Relaxed surfaces of Zr2Co12P7 (P-6)

Miller indices refer to the conventional cell with roughly a = 8.8 Å, c = 3.5 Å. A slab's termination, or an adsorbate's site, needn't be the most stable one. Unless it was free, the lattice is the bulk crystal's, which may come from another functional.

A (12-31) slab (48 Co, 28 P and 8 Zr atoms, net moment 23.6 μB), relaxed in RPBE with the first 42 atoms held:
84
Lattice="9.6514 0 0 -1.5023 11.3746 0 0 0 23.2387" pbc="T T F"
P 2.644 4.923 6.262
Co 7.681 10.135 6.447
P 6.696 8.171 6.462
P 3.371 10.053 6.56
Co 5.983 0.629 6.758
Co 0.585 1.186 6.891
Co 2.78 2.741 6.906
Co 0.66 3.97 6.938
Zr 4.023 7.352 6.893
Co 4.685 4.518 7.015
Co 6.823 5.975 6.995
Co 1.301 6.444 7.102
Co 1.51 8.929 7.084
P 8.082 0.446 7.257
Zr 7.521 3.187 7.302
P -0.075 10.382 7.343
P 4.843 2.307 7.422
Co 5.391 9.762 7.429
Co 3.468 0.18 7.483
P 8.914 5.538 7.528
Co -0.939 8.035 7.577
P 1.274 2.485 8.52
Co 6.354 7.739 8.644
P 5.301 5.729 8.7
P 2.066 7.59 8.8
Co 3.209 9.62 8.816
Co 1.486 0.312 9.142
Co 8.898 1.495 9.098
Zr 2.659 4.863 9.051
Co 7.405 10.186 9.054
Co 5.52 3.474 9.24
Co 3.372 2.035 9.266
Co -0.121 3.993 9.318
Zr 6.155 0.666 9.43
Co 0.137 6.537 9.368
Co 7.347 5.415 9.562
Co 4.06 7.345 9.705
Co 0.709 9.147 9.673
P 5.223 9.319 9.674
P 8.149 7.844 9.808
P 2.021 11.187 9.8
P 7.552 3.026 9.95
P 9.6 0.042 10.762
Co 5.014 5.307 10.888
P 3.977 3.286 10.988
P 0.725 5.162 11.078
Co 1.877 7.193 11.11
Zr 1.337 2.42 11.345
Co 6.095 7.761 11.319
Co 8.295 9.255 11.42
Co 6.065 10.427 11.366
Co 4.178 1.062 11.505
Co 0.541 10.98 11.548
Co 8.209 1.553 11.593
Co 8.483 4.082 11.596
Zr 3.322 9.632 11.711
Co 6.029 2.986 11.834
Co -0.704 6.683 11.879
Co 2.719 4.896 11.997
P 6.841 5.469 12.018
P 3.91 6.869 11.952
P 0.681 8.767 12.1
P 6.241 0.609 12.228
Co 3.767 2.906 13.236
P 6.79 8.999 13.196
P 2.657 0.839 13.365
P 9.009 2.744 13.421
Co 0.492 4.774 13.369
Co 4.849 5.325 13.525
Zr 8.142 11.371 13.454
Co 4.674 8.032 13.597
Co 6.922 6.844 13.655
Co -0.724 8.5 13.757
Co 1.36 10.027 13.771
Co 5.348 10.506 13.801
Co 4.772 0.482 13.911
Co 7.171 1.661 13.882
Co 7.432 4.358 13.876
Zr 1.997 7.139 13.866
Co 1.413 2.502 13.996
P 2.54 4.49 14.245
P 5.634 3.119 14.271
P -0.693 6.355 14.283
P 3.382 9.593 14.484

A (12-31) slab with O added as an adsorbate (48 Co, 1 O, 28 P and 8 Zr atoms, net moment 22.5 μB), relaxed in RPBE with the first 42 atoms held:
85
Lattice="9.6514 0 0 -1.5023 11.3746 0 0 0 23.2387" pbc="T T F"
P 2.644 4.923 6.262
Co 7.681 10.135 6.447
P 6.696 8.171 6.462
P 3.371 10.053 6.56
Co 5.983 0.629 6.758
Co 0.585 1.186 6.891
Co 2.78 2.741 6.906
Co 0.66 3.97 6.938
Zr 4.023 7.352 6.893
Co 4.685 4.518 7.015
Co 6.823 5.975 6.995
Co 1.301 6.444 7.102
Co 1.51 8.929 7.084
P 8.082 0.446 7.257
Zr 7.521 3.187 7.302
P -0.075 10.382 7.343
P 4.843 2.307 7.422
Co 5.391 9.762 7.429
Co 3.468 0.18 7.483
P 8.914 5.538 7.528
Co -0.939 8.035 7.577
P 1.274 2.485 8.52
Co 6.354 7.739 8.644
P 5.301 5.729 8.7
P 2.066 7.59 8.8
Co 3.209 9.62 8.816
Co 1.486 0.312 9.142
Co 8.898 1.495 9.098
Zr 2.659 4.863 9.051
Co 7.405 10.186 9.054
Co 5.52 3.474 9.24
Co 3.372 2.035 9.266
Co -0.121 3.993 9.318
Zr 6.155 0.666 9.43
Co 0.137 6.537 9.368
Co 7.347 5.415 9.562
Co 4.06 7.345 9.705
Co 0.709 9.147 9.673
P 5.223 9.319 9.674
P 8.149 7.844 9.808
P 2.021 11.187 9.8
P 7.552 3.026 9.95
P 9.602 0.043 10.79
Co 5.016 5.307 10.883
P 3.98 3.288 10.987
P 0.736 5.158 11.078
Co 1.89 7.187 11.1
Zr 1.335 2.411 11.342
Co 6.051 7.781 11.305
Co 8.293 9.246 11.44
Co 6.073 10.432 11.359
Co 4.183 1.069 11.498
Co 8.198 1.563 11.571
Co 8.484 4.095 11.593
Co 0.544 10.965 11.554
Zr 3.306 9.63 11.721
Co 6.033 3.004 11.841
Co 2.727 4.891 11.999
P 6.847 5.467 12.009
Co -0.585 6.725 11.966
P 3.908 6.864 11.951
P 0.688 8.757 12.095
P 6.246 0.604 12.223
P 6.741 8.975 13.139
Co 3.793 2.918 13.247
P 2.716 0.869 13.296
P 9.02 2.714 13.405
Co 0.503 4.745 13.367
Co 4.871 5.336 13.514
Co 6.94 6.85 13.618
Co 4.657 8.028 13.601
Zr -1.409 11.284 13.64
Co 5.345 10.493 13.799
Co 4.782 0.481 13.913
Co 7.18 1.647 13.881
Co 7.461 4.356 13.874
Zr 1.993 7.085 13.856
Co -0.71 8.503 13.852
Co 1.291 10.006 13.873
Co 1.433 2.482 13.973
P 2.549 4.476 14.249
P 5.663 3.12 14.28
P -0.706 6.31 14.296
P 3.375 9.593 14.481
O -0.433 10.088 14.903

A (12-31) slab with O added as an adsorbate (48 Co, 1 O, 28 P and 8 Zr atoms, net moment 22.8 μB), relaxed in RPBE with the first 42 atoms held:
85
Lattice="9.6514 0 0 -1.5023 11.3746 0 0 0 23.2387" pbc="T T F"
P 3.38 9.591 6.261
P -0.683 6.359 6.441
P 5.629 3.103 6.469
P 2.551 4.49 6.509
Co 4.769 0.484 6.821
Co 1.419 2.502 6.756
Co 7.446 4.345 6.807
Co 7.166 1.649 6.865
Zr 1.989 7.136 6.878
Co 5.345 10.503 6.941
Co -0.717 8.518 6.976
Co 1.364 10.02 6.989
Co 6.936 6.844 7.085
Co 4.675 8.029 7.142
Co 4.841 5.329 7.205
P 9.01 2.74 7.309
Zr 8.141 11.373 7.277
P 2.656 0.836 7.385
Co 0.504 4.773 7.368
Co 3.767 2.907 7.521
P 6.793 8.998 7.549
P 6.223 0.595 8.52
P 6.82 5.413 8.661
P 0.692 8.755 8.669
Co 2.731 4.914 8.764
Co -0.62 6.716 8.796
P 3.893 6.888 8.795
Co 6.018 2.983 8.907
Zr 3.323 9.609 9.04
Co 8.459 4.106 9.101
Co 4.191 1.043 9.23
Co 8.201 1.561 9.151
Co 0.541 10.978 9.203
Co 8.305 9.256 9.327
Zr 1.329 2.431 9.418
Co 6.075 7.754 9.415
Co 6.067 10.438 9.371
P 0.737 5.159 9.67
Co 1.879 7.188 9.653
P 3.971 3.297 9.769
Co 5.024 5.308 9.825
P 9.596 0.054 9.95
P 7.558 3.033 10.804
P 8.132 7.806 10.893
P 2.02 11.201 10.929
Co 4.048 7.343 11.03
Co 0.641 9.134 11.087
P 5.221 9.335 11.059
Co 7.361 5.407 11.249
Zr 6.154 0.697 11.352
Co -0.129 3.998 11.412
Co 0.146 6.519 11.351
Co 3.359 2.053 11.47
Co 5.526 3.485 11.535
Co 1.483 0.292 11.583
Co 8.883 1.461 11.617
Zr 2.677 4.845 11.71
Co 7.446 10.126 11.679
P 2.055 7.621 11.928
Co 3.199 9.615 11.899
Co 6.318 7.735 12.05
P 5.301 5.734 12.058
P 1.247 2.482 12.237
Co -0.962 8.013 13.142
Co 3.461 0.177 13.237
P -0.717 5.586 13.175
P 4.781 2.271 13.278
Co 5.384 9.782 13.286
P -0.089 10.39 13.393
P 8.065 0.473 13.491
Zr 7.458 3.273 13.602
Co 1.324 6.447 13.624
Co 1.491 8.937 13.653
Co 0.563 1.189 13.849
Co 2.761 2.761 13.839
Co 0.65 4.003 13.793
Co 4.734 4.552 13.834
Co 6.815 6.007 13.822
Zr 4.006 7.392 13.831
Co 5.959 0.638 13.99
P 6.676 8.198 14.249
P 3.359 10.058 14.159
Co 7.667 10.146 14.267
P 2.64 4.933 14.485
O 6.448 4.434 14.869

A (12-31) slab (48 Co, 28 P and 8 Zr atoms, net moment 23.7 μB), relaxed in RPBE with the first 42 atoms held:
84
Lattice="9.6514 0 0 -1.5023 11.3746 0 0 0 23.2387" pbc="T T F"
P 3.38 9.591 6.261
P -0.683 6.359 6.441
P 5.629 3.103 6.469
P 2.551 4.49 6.509
Co 4.769 0.484 6.821
Co 1.419 2.502 6.756
Co 7.446 4.345 6.807
Co 7.166 1.649 6.865
Zr 1.989 7.136 6.878
Co 5.345 10.503 6.941
Co -0.717 8.518 6.976
Co 1.364 10.02 6.989
Co 6.936 6.844 7.085
Co 4.675 8.029 7.142
Co 4.841 5.329 7.205
P 9.01 2.74 7.309
Zr 8.141 11.373 7.277
P 2.656 0.836 7.385
Co 0.504 4.773 7.368
Co 3.767 2.907 7.521
P 6.793 8.998 7.549
P 6.223 0.595 8.52
P 6.82 5.413 8.661
P 0.692 8.755 8.669
Co 2.731 4.914 8.764
Co -0.62 6.716 8.796
P 3.893 6.888 8.795
Co 6.018 2.983 8.907
Zr 3.323 9.609 9.04
Co 8.459 4.106 9.101
Co 4.191 1.043 9.23
Co 8.201 1.561 9.151
Co 0.541 10.978 9.203
Co 8.305 9.256 9.327
Zr 1.329 2.431 9.418
Co 6.075 7.754 9.415
Co 6.067 10.438 9.371
P 0.737 5.159 9.67
Co 1.879 7.188 9.653
P 3.971 3.297 9.769
Co 5.024 5.308 9.825
P 9.596 0.054 9.95
P 7.557 3.033 10.772
P 8.147 7.807 10.891
P 2.017 11.205 10.935
Co 4.051 7.339 11.036
Co 0.65 9.132 11.087
P 5.214 9.346 11.056
Co 7.361 5.451 11.164
Zr 6.142 0.697 11.354
Co -0.132 3.999 11.418
Co 0.147 6.507 11.369
Co 3.366 2.058 11.48
Co 5.527 3.485 11.522
Co 1.478 0.294 11.585
Co 8.877 1.475 11.632
Zr 2.662 4.846 11.707
Co 7.441 10.141 11.683
P 2.055 7.617 11.937
Co 3.201 9.617 11.904
Co 6.325 7.766 12.025
P 5.329 5.736 12.057
P 1.253 2.478 12.242
Co -0.953 8.038 13.128
Co 3.465 0.185 13.248
P 8.916 5.547 13.214
P 4.839 2.321 13.336
Co 5.387 9.78 13.291
Zr 7.523 3.199 13.432
P -0.082 10.38 13.392
P 8.072 0.456 13.497
Co 1.304 6.453 13.636
Co 4.688 4.529 13.741
Co 6.83 6.004 13.725
Co 1.505 8.937 13.655
Co 0.571 1.176 13.849
Co 2.775 2.75 13.844
Co 0.658 3.982 13.805
Zr 4.025 7.36 13.833
Co 5.974 0.638 13.998
P 6.685 8.183 14.233
P 3.367 10.059 14.166
Co 7.674 10.136 14.281
P 2.643 4.936 14.486
